Relaxed structures from a DFT study of these cases:
- a 2-atom In cluster on Si(100)-(2×1), with one H on each dimer atom
- a single In adatom on Si(100)-(2×1), with one H on each dimer atom
- a 3-atom In cluster on Si(100)-(2×1), with one H on each dimer atom
- a 4-atom In cluster on Si(100)-(2×1), with one H on each dimer atom
- a 5-atom In cluster on Si(100)-(2×1), with one H on each dimer atom
- a 6-atom In cluster on Si(100)-(2×1), with one H on each dimer atom

They can include metastable forms and reference structures, such as a clean host or a free molecule. Learned potentials proposed many of the starting structures, and made any amorphous part.

A slab (H24In4Si56), relaxed in rev-vdW-DF2 with the first 32 atoms held:
84
Lattice="10.8715 0 0 0 10.8715 0 0 0 28.8" pbc="T T F"
H 0.804 0.807 2.006
H 6.238 0.805 2
H 1.911 1.913 2.006
H 7.349 1.916 2
H 3.522 3.525 2.006
H 8.956 3.523 2
H 4.629 4.631 2.006
H 10.066 4.633 2
H 0.802 6.241 2
H 6.24 6.243 2.006
H 7.347 7.349 2.006
H 1.913 7.351 2
H 3.52 8.959 2
H 8.958 8.961 2.006
H 4.631 10.069 2
H 10.064 10.067 2.006
Si -0.001 0.001 2.928
Si 5.434 0.001 2.928
Si 2.716 2.719 2.928
Si 8.152 2.719 2.928
Si -0.001 5.437 2.928
Si 5.434 5.437 2.928
Si 2.716 8.155 2.928
Si 8.152 8.155 2.928
Si 4.076 1.36 4.287
Si 9.511 1.36 4.287
Si 1.358 4.078 4.287
Si 6.793 4.078 4.287
Si 4.076 6.796 4.287
Si 9.511 6.796 4.287
Si 1.358 9.514 4.287
Si 6.793 9.514 4.287
Si 2.736 10.855 5.647
Si 8.13 0.021 5.652
Si 5.453 2.703 5.654
Si 10.85 2.736 5.654
Si 8.173 5.411 5.655
Si 2.7 5.456 5.656
Si 0.021 8.135 5.656
Si 5.417 8.175 5.652
Si 1.369 1.367 6.942
Si 6.793 6.795 6.946
Si 9.512 9.518 6.946
Si 4.075 4.076 6.955
Si 6.783 1.355 7.086
Si 9.5 4.059 7.098
Si 1.369 6.802 7.096
Si 4.084 9.527 7.079
Si 0.007 0.009 8.262
Si 2.739 2.697 8.288
Si 5.438 5.438 8.281
Si 8.156 8.151 8.273
Si 5.425 0.013 8.503
Si 8.129 2.696 8.513
Si 0.003 5.423 8.473
Si 2.737 8.179 8.495
Si 1.427 4.011 9.734
Si 9.459 6.841 9.732
Si 1.305 9.601 9.748
Si 9.583 1.284 9.765
Si 4.029 1.416 9.85
Si 6.712 4.131 9.777
Si 4.153 6.749 9.766
Si 6.864 9.461 9.781
Si 2.174 0.526 11.015
Si 0.483 2.244 10.98
Si 4.88 3.294 11.01
Si 3.172 4.991 10.981
Si 7.695 5.898 10.976
Si 6.002 7.609 10.973
Si 10.42 8.605 10.951
Si 8.723 10.324 10.971
In 5.787 0.255 12.156
H 2.493 0.146 12.434
H 0.091 2.641 12.38
H 2.769 5.378 12.378
H 8.068 5.549 12.392
H 10.796 8.234 12.361
H 5.214 2.981 12.452
H 5.735 7.883 12.458
H 8.692 10.404 12.555
In 8.167 1.427 13.52
In 5.137 9.098 14.287
In 8.191 9.487 14.736

A slab (H24In5Si56, net moment 1 μB), relaxed in r2SCAN+rVV10 with the first 32 atoms held:
85
Lattice="10.8715 0 0 0 10.8715 0 0 0 28.8" pbc="T T F"
H 0.804 0.807 2.006
H 6.238 0.805 2
H 1.911 1.913 2.006
H 7.349 1.916 2
H 3.522 3.525 2.006
H 8.956 3.523 2
H 4.629 4.631 2.006
H 10.066 4.633 2
H 0.802 6.241 2
H 6.24 6.243 2.006
H 7.347 7.349 2.006
H 1.913 7.351 2
H 3.52 8.959 2
H 8.958 8.961 2.006
H 4.631 10.069 2
H 10.064 10.067 2.006
Si -0.001 0.001 2.928
Si 5.434 0.001 2.928
Si 2.716 2.719 2.928
Si 8.152 2.719 2.928
Si -0.001 5.437 2.928
Si 5.434 5.437 2.928
Si 2.716 8.155 2.928
Si 8.152 8.155 2.928
Si 4.076 1.36 4.287
Si 9.511 1.36 4.287
Si 1.358 4.078 4.287
Si 6.793 4.078 4.287
Si 4.076 6.796 4.287
Si 9.511 6.796 4.287
Si 1.358 9.514 4.287
Si 6.793 9.514 4.287
Si 8.131 0.021 5.647
Si 5.454 2.698 5.645
Si 2.697 5.456 5.65
Si 0.02 8.134 5.647
Si 5.416 8.176 5.647
Si 2.736 10.854 5.647
Si 10.851 2.738 5.652
Si 8.173 5.417 5.65
Si 1.366 1.365 6.934
Si 4.069 4.066 6.93
Si 6.796 6.802 6.933
Si 9.509 9.512 6.927
Si 6.784 1.354 7.075
Si 9.508 4.074 7.085
Si 1.362 6.801 7.082
Si 4.082 9.521 7.075
Si 5.433 5.429 8.238
Si 0.003 10.868 8.244
Si 2.732 2.703 8.274
Si 8.151 8.164 8.262
Si 5.426 0.009 8.492
Si 8.138 2.707 8.481
Si 0.002 5.437 8.479
Si 2.725 8.169 8.48
Si 9.579 1.288 9.723
Si 1.428 4.009 9.726
Si 6.712 4.136 9.726
Si 4.135 6.717 9.718
Si 9.454 6.866 9.722
Si 1.298 9.589 9.735
Si 4.025 1.409 9.81
Si 6.84 9.472 9.785
Si 7.671 5.914 10.931
Si 5.957 7.605 10.91
Si 8.707 10.337 10.942
Si 2.175 0.524 10.976
Si 0.478 2.233 10.951
Si 4.918 3.253 10.98
Si 3.204 4.949 10.961
Si 10.402 8.634 10.958
H 0.089 2.609 12.345
H 8.016 5.564 12.348
In 5.543 10.714 12.346
H 2.494 0.15 12.389
H 5.305 2.926 12.39
H 2.828 5.344 12.353
H 5.617 7.877 12.372
H 10.76 8.271 12.363
H 8.392 10.73 12.375
In 4.455 8.303 14.424
In 7.311 7.634 14.477
In 7.961 10.493 14.704
In 5.106 0.206 15.197

A slab (H24In5Si56, net moment 1 μB), relaxed in r2SCAN+rVV10 with the first 32 atoms held:
85
Lattice="10.8715 0 0 0 10.8715 0 0 0 28.8" pbc="T T F"
H 0.804 0.807 2.006
H 6.238 0.805 2
H 1.911 1.913 2.006
H 7.349 1.916 2
H 3.522 3.525 2.006
H 8.956 3.523 2
H 4.629 4.631 2.006
H 10.066 4.633 2
H 0.802 6.241 2
H 6.24 6.243 2.006
H 7.347 7.349 2.006
H 1.913 7.351 2
H 3.52 8.959 2
H 8.958 8.961 2.006
H 4.631 10.069 2
H 10.064 10.067 2.006
Si -0.001 0.001 2.928
Si 5.434 0.001 2.928
Si 2.716 2.719 2.928
Si 8.152 2.719 2.928
Si -0.001 5.437 2.928
Si 5.434 5.437 2.928
Si 2.716 8.155 2.928
Si 8.152 8.155 2.928
Si 4.076 1.36 4.287
Si 9.511 1.36 4.287
Si 1.358 4.078 4.287
Si 6.793 4.078 4.287
Si 4.076 6.796 4.287
Si 9.511 6.796 4.287
Si 1.358 9.514 4.287
Si 6.793 9.514 4.287
Si 8.13 0.014 5.648
Si 5.46 2.692 5.643
Si 10.849 2.744 5.633
Si 8.172 5.425 5.65
Si 2.689 5.462 5.643
Si 0.012 8.133 5.648
Si 5.422 8.175 5.65
Si 2.742 10.851 5.633
Si 1.377 1.38 6.901
Si 4.078 4.08 6.909
Si 9.499 9.501 6.942
Si 6.817 6.82 6.952
Si 6.791 1.348 7.082
Si 9.511 4.072 7.068
Si 1.347 6.793 7.082
Si 4.069 9.514 7.069
Si 0.013 0.016 8.188
Si 2.727 2.729 8.241
Si 5.437 5.44 8.216
Si 8.168 8.17 8.342
Si 8.158 2.711 8.467
Si 10.862 5.421 8.476
Si 2.709 8.16 8.468
Si 5.42 10.863 8.477
Si 9.634 1.294 9.677
Si 4.021 1.444 9.732
Si 1.443 4.023 9.731
Si 6.728 4.153 9.696
Si 4.152 6.731 9.697
Si 1.29 9.635 9.677
Si 9.487 6.833 9.811
Si 6.834 9.491 9.814
Si 2.22 0.523 10.932
Si 0.521 2.224 10.933
Si 4.945 3.246 10.931
Si 3.244 4.949 10.931
Si 7.622 5.927 10.96
Si 5.928 7.623 10.961
Si 10.498 8.62 11
Si 8.618 10.508 11.005
H 8.001 0.849 11.937
H 0.831 8.025 11.952
H 2.583 0.111 12.328
H 0.108 2.586 12.328
H 5.33 2.894 12.335
H 2.891 5.333 12.335
H 7.902 5.457 12.353
H 5.457 7.903 12.355
In 10.768 6.321 12.917
In 6.287 10.778 12.877
In 8.635 8.649 13.114
In 9.223 0.686 13.924
In 0.677 9.267 13.928

A slab (H24In5Si56, net moment 1 μB), relaxed in r2SCAN+rVV10 with the first 32 atoms held:
85
Lattice="10.8715 0 0 0 10.8715 0 0 0 28.8" pbc="T T F"
H 0.804 0.807 2.006
H 6.238 0.805 2
H 1.911 1.913 2.006
H 7.349 1.916 2
H 3.522 3.525 2.006
H 8.956 3.523 2
H 4.629 4.631 2.006
H 10.066 4.633 2
H 0.802 6.241 2
H 6.24 6.243 2.006
H 7.347 7.349 2.006
H 1.913 7.351 2
H 3.52 8.959 2
H 8.958 8.961 2.006
H 4.631 10.069 2
H 10.064 10.067 2.006
Si -0.001 0.001 2.928
Si 5.434 0.001 2.928
Si 2.716 2.719 2.928
Si 8.152 2.719 2.928
Si -0.001 5.437 2.928
Si 5.434 5.437 2.928
Si 2.716 8.155 2.928
Si 8.152 8.155 2.928
Si 4.076 1.36 4.287
Si 9.511 1.36 4.287
Si 1.358 4.078 4.287
Si 6.793 4.078 4.287
Si 4.076 6.796 4.287
Si 9.511 6.796 4.287
Si 1.358 9.514 4.287
Si 6.793 9.514 4.287
Si 8.132 0.025 5.642
Si 5.457 2.7 5.643
Si 10.849 2.74 5.643
Si 8.175 5.414 5.644
Si 2.693 5.457 5.642
Si 0.018 8.132 5.643
Si 5.415 8.174 5.645
Si 2.737 10.853 5.645
Si 1.355 1.362 6.927
Si 4.073 4.077 6.921
Si 6.797 6.793 6.926
Si 9.512 9.516 6.92
Si 6.805 1.372 7.078
Si 9.513 4.076 7.08
Si 1.345 6.784 7.077
Si 4.076 9.513 7.078
Si 10.863 0.005 8.242
Si 2.713 2.726 8.243
Si 5.433 5.432 8.239
Si 8.157 8.156 8.239
Si 5.444 0.012 8.462
Si 8.165 2.727 8.492
Si 10.863 5.425 8.492
Si 2.706 8.145 8.462
Si 4.014 1.432 9.706
Si 4.135 6.724 9.706
Si 6.865 9.454 9.705
Si 1.285 9.575 9.705
Si 9.585 1.296 9.763
Si 1.422 4.004 9.763
Si 6.729 4.151 9.75
Si 9.439 6.861 9.751
Si 2.26 0.457 10.926
Si 0.561 2.157 10.945
Si 4.918 3.221 10.942
Si 3.235 4.935 10.946
Si 7.59 5.999 10.925
Si 5.891 7.698 10.922
Si 10.368 8.671 10.942
Si 8.654 10.354 10.945
H 2.643 0.074 12.318
H 5.261 2.848 12.348
In 10.529 5.183 12.346
H 5.516 8.073 12.318
H 10.742 8.329 12.348
H 0.26 2.457 12.398
In 8.405 3.056 12.352
H 2.895 5.31 12.351
H 7.841 5.748 12.41
H 8.279 10.695 12.351
In 8.281 5.318 14.919
In 8.751 2.478 15.216
In 0.252 4.846 15.209

A slab (H24In5Si56, net moment 1 μB), relaxed in r2SCAN+rVV10 with the first 32 atoms held:
85
Lattice="10.8715 0 0 0 10.8715 0 0 0 28.8" pbc="T T F"
H 0.804 0.807 2.006
H 6.238 0.805 2
H 1.911 1.913 2.006
H 7.349 1.916 2
H 3.522 3.525 2.006
H 8.956 3.523 2
H 4.629 4.631 2.006
H 10.066 4.633 2
H 0.802 6.241 2
H 6.24 6.243 2.006
H 7.347 7.349 2.006
H 1.913 7.351 2
H 3.52 8.959 2
H 8.958 8.961 2.006
H 4.631 10.069 2
H 10.064 10.067 2.006
Si -0.001 0.001 2.928
Si 5.434 0.001 2.928
Si 2.716 2.719 2.928
Si 8.152 2.719 2.928
Si -0.001 5.437 2.928
Si 5.434 5.437 2.928
Si 2.716 8.155 2.928
Si 8.152 8.155 2.928
Si 4.076 1.36 4.287
Si 9.511 1.36 4.287
Si 1.358 4.078 4.287
Si 6.793 4.078 4.287
Si 4.076 6.796 4.287
Si 9.511 6.796 4.287
Si 1.358 9.514 4.287
Si 6.793 9.514 4.287
Si 8.137 0.018 5.641
Si 5.451 2.702 5.643
Si 10.853 2.735 5.641
Si 8.169 5.421 5.643
Si 2.699 5.45 5.646
Si 0.015 8.133 5.642
Si 5.421 8.173 5.646
Si 2.738 10.856 5.642
Si 1.365 1.366 6.933
Si 4.074 4.073 6.94
Si 6.798 6.798 6.94
Si 9.505 9.506 6.933
Si 6.801 1.367 7.058
Si 9.504 4.07 7.057
Si 1.344 6.781 7.067
Si 4.09 9.527 7.067
Si 0.014 10.858 8.237
Si 2.721 2.712 8.275
Si 5.446 5.426 8.251
Si 8.159 8.15 8.276
Si 2.725 8.147 8.429
Si 5.456 0.024 8.465
Si 8.149 2.722 8.467
Si 10.847 5.415 8.465
Si 9.588 1.284 9.731
Si 4.136 6.736 9.689
Si 1.316 9.556 9.694
Si 4.051 1.423 9.776
Si 1.399 4.019 9.76
Si 6.739 4.133 9.792
Si 9.448 6.821 9.775
Si 6.852 9.473 9.761
Si 2.267 0.437 10.93
Si 0.567 2.116 10.911
Si 4.867 3.305 10.948
Si 3.179 4.992 10.937
Si 7.567 6.004 10.948
Si 5.879 7.692 10.937
Si 10.435 8.604 10.93
Si 8.757 10.304 10.91
In 8.18 2.694 11.997
In 5.867 0.381 12.19
In 10.494 5.006 12.2
H 2.855 5.37 12.345
H 5.501 8.017 12.345
H 2.568 0.084 12.351
H 0.433 2.35 12.423
H 5.149 3.003 12.397
H 7.869 5.721 12.396
H 10.788 8.304 12.351
H 8.525 10.442 12.421
In 8.014 0.653 14.287
In 10.217 2.85 14.289

A slab (H24In5Si56, net moment 1 μB), relaxed in r2SCAN+rVV10 with the first 32 atoms held:
85
Lattice="10.8715 0 0 0 10.8715 0 0 0 28.8" pbc="T T F"
H 0.804 0.807 2.006
H 6.238 0.805 2
H 1.911 1.913 2.006
H 7.349 1.916 2
H 3.522 3.525 2.006
H 8.956 3.523 2
H 4.629 4.631 2.006
H 10.066 4.633 2
H 0.802 6.241 2
H 6.24 6.243 2.006
H 7.347 7.349 2.006
H 1.913 7.351 2
H 3.52 8.959 2
H 8.958 8.961 2.006
H 4.631 10.069 2
H 10.064 10.067 2.006
Si -0.001 0.001 2.928
Si 5.434 0.001 2.928
Si 2.716 2.719 2.928
Si 8.152 2.719 2.928
Si -0.001 5.437 2.928
Si 5.434 5.437 2.928
Si 2.716 8.155 2.928
Si 8.152 8.155 2.928
Si 4.076 1.36 4.287
Si 9.511 1.36 4.287
Si 1.358 4.078 4.287
Si 6.793 4.078 4.287
Si 4.076 6.796 4.287
Si 9.511 6.796 4.287
Si 1.358 9.514 4.287
Si 6.793 9.514 4.287
Si 8.141 0.012 5.643
Si 5.457 2.697 5.641
Si 10.85 2.74 5.642
Si 8.175 5.417 5.645
Si 2.682 5.473 5.634
Si 0.021 8.133 5.648
Si 5.413 8.176 5.649
Si 2.736 10.85 5.647
Si 1.355 1.361 6.927
Si 4.061 4.09 6.89
Si 6.801 6.8 6.931
Si 9.519 9.508 6.941
Si 6.804 1.351 7.065
Si 9.527 4.089 7.075
Si 1.353 6.799 7.092
Si 4.059 9.498 7.085
Si 2.704 2.752 8.217
Si 5.406 5.446 8.211
Si 8.168 8.147 8.271
Si 0.01 10.865 8.261
Si 8.168 2.718 8.448
Si 5.435 10.862 8.448
Si 10.866 5.453 8.503
Si 2.692 8.156 8.516
Si 4.015 1.447 9.648
Si 6.71 4.139 9.645
Si 9.596 1.306 9.721
Si 4.134 6.711 9.742
Si 6.844 9.429 9.717
Si 1.434 4.028 9.761
Si 9.459 6.888 9.809
Si 1.258 9.582 9.794
Si 2.262 0.54 10.909
Si 0.524 2.213 10.95
Si 4.974 3.183 10.894
Si 7.596 5.902 10.907
Si 5.926 7.638 10.948
Si 8.621 10.395 10.914
Si 3.278 4.881 10.957
Si 10.364 8.707 11.17
H 8.039 0.102 12.204
H 2.766 0.277 12.284
H 5.377 2.781 12.277
H 7.846 5.395 12.285
H 5.56 8.013 12.348
H 0.149 2.581 12.351
H 2.979 5.194 12.385
In 10.847 5.979 12.365
In 1.784 8.395 12.998
In 9.08 7.854 13.808
In 10.739 10.467 13.882
H 0.061 8.419 14.44
In 7.61 10.613 14.361

A slab (H24In5Si56), relaxed in PBEsol with the first 32 atoms held:
85
Lattice="10.8715 0 0 0 10.8715 0 0 0 28.8" pbc="T T F"
H 0.804 0.807 2.006
H 6.238 0.805 2
H 1.911 1.913 2.006
H 7.349 1.916 2
H 3.522 3.525 2.006
H 8.956 3.523 2
H 4.629 4.631 2.006
H 10.066 4.633 2
H 0.802 6.241 2
H 6.24 6.243 2.006
H 7.347 7.349 2.006
H 1.913 7.351 2
H 3.52 8.959 2
H 8.958 8.961 2.006
H 4.631 10.069 2
H 10.064 10.067 2.006
Si -0.001 0.001 2.928
Si 5.434 0.001 2.928
Si 2.716 2.719 2.928
Si 8.152 2.719 2.928
Si -0.001 5.437 2.928
Si 5.434 5.437 2.928
Si 2.716 8.155 2.928
Si 8.152 8.155 2.928
Si 4.076 1.36 4.287
Si 9.511 1.36 4.287
Si 1.358 4.078 4.287
Si 6.793 4.078 4.287
Si 4.076 6.796 4.287
Si 9.511 6.796 4.287
Si 1.358 9.514 4.287
Si 6.793 9.514 4.287
Si 8.132 0.012 5.646
Si 5.459 2.692 5.64
Si 10.848 2.746 5.623
Si 8.171 5.427 5.645
Si 2.69 5.461 5.64
Si 0.01 8.134 5.646
Si 5.424 8.174 5.645
Si 2.743 10.851 5.623
Si 1.392 1.395 6.88
Si 4.079 4.081 6.909
Si 9.501 9.503 6.948
Si 6.816 6.818 6.952
Si 4.063 9.51 7.05
Si 6.79 1.347 7.071
Si 9.507 4.066 7.05
Si 1.345 6.793 7.071
Si 0.03 0.033 8.151
Si 2.729 2.73 8.239
Si 5.437 5.439 8.21
Si 8.163 8.165 8.34
Si 8.154 2.714 8.447
Si 10.858 5.412 8.447
Si 2.712 8.156 8.448
Si 5.41 10.86 8.447
Si 9.661 1.316 9.635
Si 1.313 9.663 9.635
Si 4.029 1.443 9.725
Si 1.442 4.03 9.724
Si 6.724 4.147 9.684
Si 4.147 6.727 9.685
Si 9.494 6.823 9.787
Si 6.824 9.498 9.787
Si 2.221 0.528 10.92
Si 0.526 2.224 10.92
Si 4.942 3.249 10.907
Si 3.246 4.946 10.907
Si 7.615 5.937 10.933
Si 5.938 7.62 10.934
Si 10.486 8.671 10.904
Si 8.667 10.497 10.912
H 8.011 0.851 11.853
H 0.833 8.029 11.86
H 2.594 0.093 12.319
H 0.092 2.597 12.32
H 5.331 2.881 12.321
H 2.878 5.333 12.32
H 7.907 5.457 12.338
H 5.455 7.913 12.338
In 10.738 6.216 12.542
In 6.187 10.756 12.513
In 8.542 8.557 12.896
In 9.049 0.583 13.812
In 0.573 9.099 13.806

A slab (H24In5Si56, net moment 1 μB), relaxed in rev-vdW-DF2 with the first 32 atoms held:
85
Lattice="10.8715 0 0 0 10.8715 0 0 0 28.8" pbc="T T F"
H 0.804 0.807 2.006
H 6.238 0.805 2
H 1.911 1.913 2.006
H 7.349 1.916 2
H 3.522 3.525 2.006
H 8.956 3.523 2
H 4.629 4.631 2.006
H 10.066 4.633 2
H 0.802 6.241 2
H 6.24 6.243 2.006
H 7.347 7.349 2.006
H 1.913 7.351 2
H 3.52 8.959 2
H 8.958 8.961 2.006
H 4.631 10.069 2
H 10.064 10.067 2.006
Si -0.001 0.001 2.928
Si 5.434 0.001 2.928
Si 2.716 2.719 2.928
Si 8.152 2.719 2.928
Si -0.001 5.437 2.928
Si 5.434 5.437 2.928
Si 2.716 8.155 2.928
Si 8.152 8.155 2.928
Si 4.076 1.36 4.287
Si 9.511 1.36 4.287
Si 1.358 4.078 4.287
Si 6.793 4.078 4.287
Si 4.076 6.796 4.287
Si 9.511 6.796 4.287
Si 1.358 9.514 4.287
Si 6.793 9.514 4.287
Si 8.132 0.024 5.655
Si 5.461 2.694 5.65
Si 10.856 2.72 5.656
Si 8.17 5.427 5.652
Si 2.691 5.465 5.65
Si 0.021 8.136 5.655
Si 5.426 8.171 5.653
Si 2.719 10.857 5.657
Si 4.078 4.082 6.924
Si 9.514 9.517 6.948
Si 1.329 1.33 6.991
Si 6.814 6.814 6.971
Si 6.798 1.36 7.099
Si 9.513 4.073 7.06
Si 1.357 6.801 7.099
Si 4.072 9.514 7.062
Si 2.719 2.725 8.251
Si 5.435 5.438 8.258
Si 8.182 8.183 8.316
Si 10.831 10.831 8.355
Si 8.165 2.738 8.481
Si 10.855 5.421 8.469
Si 2.737 8.167 8.485
Si 5.419 10.858 8.471
Si 4.023 1.442 9.73
Si 1.435 4.025 9.733
Si 6.734 4.159 9.745
Si 4.159 6.736 9.749
Si 9.549 1.323 9.798
Si 9.472 6.855 9.762
Si 1.318 9.545 9.805
Si 6.854 9.474 9.762
Si 2.228 0.534 10.959
Si 0.519 2.241 10.972
Si 4.938 3.233 10.962
Si 3.228 4.941 10.963
Si 7.66 5.948 10.992
Si 5.953 7.659 10.994
Si 10.868 8.14 11.181
Si 8.187 10.833 11.168
H 7.008 0.914 11.523
H 0.936 6.942 11.499
H 2.675 0.189 12.367
H 0.182 2.672 12.38
H 5.305 2.85 12.378
H 2.853 5.301 12.382
H 8.016 5.501 12.386
H 5.505 8.019 12.388
In 8.695 8.692 12.974
In 6.414 0.365 13.729
In 0.864 9.709 13.688
In 9.493 0.772 13.826
In 0.486 6.686 13.848

A slab (H24In5Si56, net moment 1 μB), relaxed in PBEsol with the first 32 atoms held:
85
Lattice="10.8715 0 0 0 10.8715 0 0 0 28.8" pbc="T T F"
H 0.804 0.807 2.006
H 6.238 0.805 2
H 1.911 1.913 2.006
H 7.349 1.916 2
H 3.522 3.525 2.006
H 8.956 3.523 2
H 4.629 4.631 2.006
H 10.066 4.633 2
H 0.802 6.241 2
H 6.24 6.243 2.006
H 7.347 7.349 2.006
H 1.913 7.351 2
H 3.52 8.959 2
H 8.958 8.961 2.006
H 4.631 10.069 2
H 10.064 10.067 2.006
Si -0.001 0.001 2.928
Si 5.434 0.001 2.928
Si 2.716 2.719 2.928
Si 8.152 2.719 2.928
Si -0.001 5.437 2.928
Si 5.434 5.437 2.928
Si 2.716 8.155 2.928
Si 8.152 8.155 2.928
Si 4.076 1.36 4.287
Si 9.511 1.36 4.287
Si 1.358 4.078 4.287
Si 6.793 4.078 4.287
Si 4.076 6.796 4.287
Si 9.511 6.796 4.287
Si 1.358 9.514 4.287
Si 6.793 9.514 4.287
Si 8.13 0.026 5.639
Si 5.457 2.699 5.64
Si 10.85 2.74 5.638
Si 8.174 5.415 5.639
Si 2.692 5.459 5.639
Si 0.019 8.132 5.64
Si 5.413 8.176 5.642
Si 2.738 10.852 5.642
Si 1.355 1.363 6.92
Si 4.073 4.078 6.913
Si 6.796 6.794 6.92
Si 9.512 9.517 6.913
Si 6.801 1.369 7.073
Si 9.513 4.077 7.066
Si 1.349 6.788 7.073
Si 4.075 9.514 7.076
Si 10.862 0.006 8.234
Si 2.712 2.727 8.234
Si 5.43 5.434 8.231
Si 8.155 8.159 8.231
Si 5.441 0.009 8.461
Si 8.164 2.726 8.473
Si 10.864 5.426 8.473
Si 2.708 8.149 8.461
Si 9.579 1.298 9.743
Si 4.007 1.434 9.698
Si 1.42 4.011 9.743
Si 6.728 4.146 9.727
Si 4.14 6.724 9.7
Si 9.444 6.861 9.728
Si 6.865 9.45 9.7
Si 1.284 9.582 9.698
Si 2.244 0.474 10.916
Si 0.546 2.172 10.921
Si 4.918 3.224 10.923
Si 3.234 4.932 10.929
Si 7.606 5.983 10.901
Si 5.908 7.681 10.913
Si 10.365 8.672 10.923
Si 8.657 10.355 10.928
In 8.402 3.053 12.179
In 10.534 5.186 12.176
H 2.623 0.094 12.322
H 5.28 2.854 12.34
H 2.866 5.3 12.345
H 5.537 8.052 12.325
H 10.735 8.31 12.34
H 8.289 10.723 12.345
H 0.216 2.502 12.384
H 7.865 5.724 12.412
In 8.335 5.261 14.752
In 8.796 2.422 15.032
In 0.302 4.798 15.028

A slab (H24In5Si56, net moment 1 μB), relaxed in rev-vdW-DF2 with the first 32 atoms held:
85
Lattice="10.8715 0 0 0 10.8715 0 0 0 28.8" pbc="T T F"
H 0.804 0.807 2.006
H 6.238 0.805 2
H 1.911 1.913 2.006
H 7.349 1.916 2
H 3.522 3.525 2.006
H 8.956 3.523 2
H 4.629 4.631 2.006
H 10.066 4.633 2
H 0.802 6.241 2
H 6.24 6.243 2.006
H 7.347 7.349 2.006
H 1.913 7.351 2
H 3.52 8.959 2
H 8.958 8.961 2.006
H 4.631 10.069 2
H 10.064 10.067 2.006
Si -0.001 0.001 2.928
Si 5.434 0.001 2.928
Si 2.716 2.719 2.928
Si 8.152 2.719 2.928
Si -0.001 5.437 2.928
Si 5.434 5.437 2.928
Si 2.716 8.155 2.928
Si 8.152 8.155 2.928
Si 4.076 1.36 4.287
Si 9.511 1.36 4.287
Si 1.358 4.078 4.287
Si 6.793 4.078 4.287
Si 4.076 6.796 4.287
Si 9.511 6.796 4.287
Si 1.358 9.514 4.287
Si 6.793 9.514 4.287
Si 8.133 0.025 5.653
Si 5.457 2.7 5.654
Si 10.849 2.74 5.652
Si 8.174 5.415 5.653
Si 2.693 5.456 5.653
Si 0.017 8.132 5.653
Si 5.416 8.174 5.654
Si 2.736 10.854 5.654
Si 1.355 1.363 6.945
Si 4.073 4.077 6.942
Si 6.797 6.793 6.946
Si 9.512 9.516 6.941
Si 6.807 1.374 7.096
Si 9.512 4.077 7.096
Si 1.344 6.782 7.096
Si 4.075 9.514 7.094
Si 10.863 0.008 8.271
Si 2.709 2.727 8.271
Si 5.434 5.432 8.269
Si 8.157 8.155 8.27
Si 5.444 0.012 8.485
Si 8.166 2.729 8.521
Si 10.86 5.423 8.521
Si 2.705 8.145 8.485
Si 4.015 1.431 9.739
Si 4.133 6.727 9.742
Si 6.863 9.456 9.742
Si 1.287 9.574 9.739
Si 9.587 1.298 9.799
Si 1.42 4.003 9.799
Si 6.728 4.152 9.788
Si 9.438 6.861 9.788
Si 2.266 0.451 10.972
Si 0.562 2.156 10.995
Si 4.918 3.219 10.986
Si 3.231 4.939 10.99
Si 7.592 5.998 10.98
Si 5.887 7.702 10.971
Si 10.371 8.672 10.986
Si 8.651 10.359 10.99
H 2.657 0.06 12.372
H 5.262 2.835 12.401
H 2.881 5.319 12.404
H 5.503 8.086 12.375
H 10.754 8.328 12.401
H 8.27 10.708 12.403
H 0.252 2.466 12.456
In 8.379 3.041 12.464
In 10.547 5.21 12.461
H 7.845 5.745 12.479
In 8.235 5.36 15.026
In 8.689 2.469 15.391
In 0.256 4.905 15.387

A slab (H24In6Si56), relaxed in r2SCAN+rVV10 with the first 32 atoms held:
86
Lattice="10.8715 0 0 0 10.8715 0 0 0 28.8" pbc="T T F"
H 0.804 0.807 2.006
H 6.238 0.805 2
H 1.911 1.913 2.006
H 7.349 1.916 2
H 3.522 3.525 2.006
H 8.956 3.523 2
H 4.629 4.631 2.006
H 10.066 4.633 2
H 0.802 6.241 2
H 6.24 6.243 2.006
H 7.347 7.349 2.006
H 1.913 7.351 2
H 3.52 8.959 2
H 8.958 8.961 2.006
H 4.631 10.069 2
H 10.064 10.067 2.006
Si -0.001 0.001 2.928
Si 5.434 0.001 2.928
Si 2.716 2.719 2.928
Si 8.152 2.719 2.928
Si -0.001 5.437 2.928
Si 5.434 5.437 2.928
Si 2.716 8.155 2.928
Si 8.152 8.155 2.928
Si 4.076 1.36 4.287
Si 9.511 1.36 4.287
Si 1.358 4.078 4.287
Si 6.793 4.078 4.287
Si 4.076 6.796 4.287
Si 9.511 6.796 4.287
Si 1.358 9.514 4.287
Si 6.793 9.514 4.287
Si 8.129 0.021 5.644
Si 5.452 2.702 5.649
Si 10.85 2.747 5.641
Si 8.173 5.417 5.649
Si 0.025 8.131 5.646
Si 5.415 8.173 5.645
Si 2.738 10.85 5.648
Si 2.697 5.454 5.65
Si 1.365 1.375 6.914
Si 4.073 4.077 6.938
Si 6.787 6.793 6.927
Si 9.511 9.509 6.916
Si 6.792 1.362 7.077
Si 9.525 4.088 7.08
Si 1.358 6.789 7.085
Si 4.073 9.501 7.08
Si 10.859 0.026 8.215
Si 8.167 8.138 8.24
Si 2.713 2.717 8.266
Si 5.424 5.446 8.259
Si 8.159 2.729 8.464
Si 0.014 5.434 8.507
Si 2.721 8.135 8.49
Si 5.433 10.862 8.47
Si 9.581 1.309 9.713
Si 4.02 1.415 9.735
Si 6.735 4.148 9.711
Si 6.873 9.444 9.696
Si 1.281 9.593 9.678
Si 1.438 4.014 9.775
Si 4.127 6.716 9.782
Si 9.449 6.846 9.764
Si 2.177 0.512 10.909
Si 4.976 3.191 10.941
Si 5.965 7.652 10.911
Si 10.336 8.723 10.87
Si 8.623 10.414 10.936
Si 0.484 2.222 10.965
Si 3.265 4.878 10.99
Si 7.641 5.93 10.963
H 2.505 0.037 12.325
H 5.364 2.812 12.335
H 5.669 8.085 12.326
H 0.007 8.482 12.293
H 8.236 10.781 12.33
H 0.113 2.554 12.374
H 2.966 5.153 12.425
H 7.963 5.566 12.374
In 0.301 6.232 12.862
In 2.424 8.201 13.534
In 4.261 0.32 14.06
In 10.018 8.87 14.317
In 1.357 0.055 14.411
In 5.134 8.381 14.482
